Relaxed structures: Fm-3m Au(110) on P21/m TiS3(001)

3 cells of Au(110) on 2 of TiS3(001), with [1-1-2] along [100]; the film is strained by −0.9% and −4.4% in the plane and +4.4% along its normal. The learned potential PET-MAD placed the film on the substrate, for up to three pairs of terminations. DFT then relaxed up to 6 Å on each side of the interface, with the rest of the substrate held and the rest of the film rigid, and the same atoms of each slab alone.

The interface (Au24S36Ti12), relaxed in r2SCAN+rVV10:
72
Lattice="0 4.9879 0 -6.8057 0 0 0 0 50.4" pbc="T T F"
S -5.961 1.92 7.072
S -2.558 1.92 7.072
S -5.95 4.876 7.068
S -2.547 4.876 7.068
Ti -4.253 0.905 8.568
Ti -0.851 0.905 8.568
S -4.253 3.399 9.468
S -0.85 3.399 9.468
S -5.954 0.9 10.332
S -2.551 0.9 10.332
Ti -5.955 3.394 11.228
Ti -2.552 3.394 11.228
S -4.253 2.369 12.717
S -0.851 2.369 12.717
S -4.253 4.398 12.744
S -0.851 4.398 12.744
S -5.955 1.03 15.778
S -2.552 1.03 15.778
S -5.955 3.06 15.805
S -2.552 3.06 15.805
Ti -4.253 2.034 17.294
Ti -0.851 2.034 17.294
S -4.253 4.532 18.191
S -0.851 4.532 18.191
S -5.955 2.034 19.067
S -2.552 2.034 19.067
Ti -5.955 4.531 19.965
Ti -2.552 4.531 19.965
S -4.253 0.547 21.481
S -0.851 0.547 21.481
S -4.253 3.506 21.453
S -0.851 3.506 21.453
S -5.955 2.167 24.515
S -2.552 2.167 24.515
S -5.955 4.196 24.542
S -2.552 4.196 24.542
Ti -4.253 3.171 26.031
Ti -0.851 3.171 26.031
S -4.252 0.665 26.921
S -0.851 0.691 26.922
S -5.955 3.171 27.81
S -2.55 3.17 27.812
Ti -5.953 0.677 28.683
Ti -2.553 0.678 28.675
S -4.167 1.784 30.096
S -0.94 4.563 30.112
S -4.356 4.747 30.338
S -0.729 1.595 30.353
Au -0.162 1.621 32.812
Au -4.734 4.817 32.825
Au -2.446 3.225 32.853
Au -2.446 0.727 34.22
Au -4.716 2.349 34.232
Au -0.181 4.082 34.24
Au -0.177 1.562 35.776
Au -2.446 3.213 35.807
Au -4.711 4.865 35.777
Au -2.443 0.718 37.296
Au -4.715 2.376 37.309
Au -0.171 4.049 37.308
Au -0.174 1.55 38.83
Au -2.442 3.213 38.83
Au -4.711 4.875 38.83
Au -2.443 0.717 40.337
Au -4.711 2.38 40.337
Au -0.174 4.043 40.337
Au -0.173 1.546 41.94
Au -2.441 3.209 41.94
Au -4.71 4.871 41.94
Au -2.437 0.714 43.33
Au -4.706 2.376 43.33
Au -0.169 4.039 43.33

The strained slab of Fm-3m Au(110) alone (Au24), relaxed in r2SCAN+rVV10:
24
Lattice="0 4.9879 0 -6.8057 0 0 0 0 24" pbc="T T F"
Au -0.17 1.546 6.76
Au -2.439 3.209 6.76
Au -4.707 4.871 6.76
Au -2.439 0.715 8.134
Au -4.708 2.378 8.134
Au -0.171 4.04 8.134
Au -0.172 1.547 9.732
Au -2.44 3.21 9.732
Au -4.709 4.873 9.732
Au -2.441 0.716 11.224
Au -4.709 2.379 11.224
Au -0.172 4.042 11.224
Au -0.172 1.548 12.771
Au -2.441 3.211 12.771
Au -4.71 4.873 12.771
Au -2.441 0.715 14.278
Au -4.71 2.378 14.278
Au -0.173 4.041 14.278
Au -0.172 1.544 15.881
Au -2.44 3.207 15.881
Au -4.709 4.87 15.881
Au -2.436 0.712 17.271
Au -4.705 2.374 17.271
Au -0.167 4.037 17.271
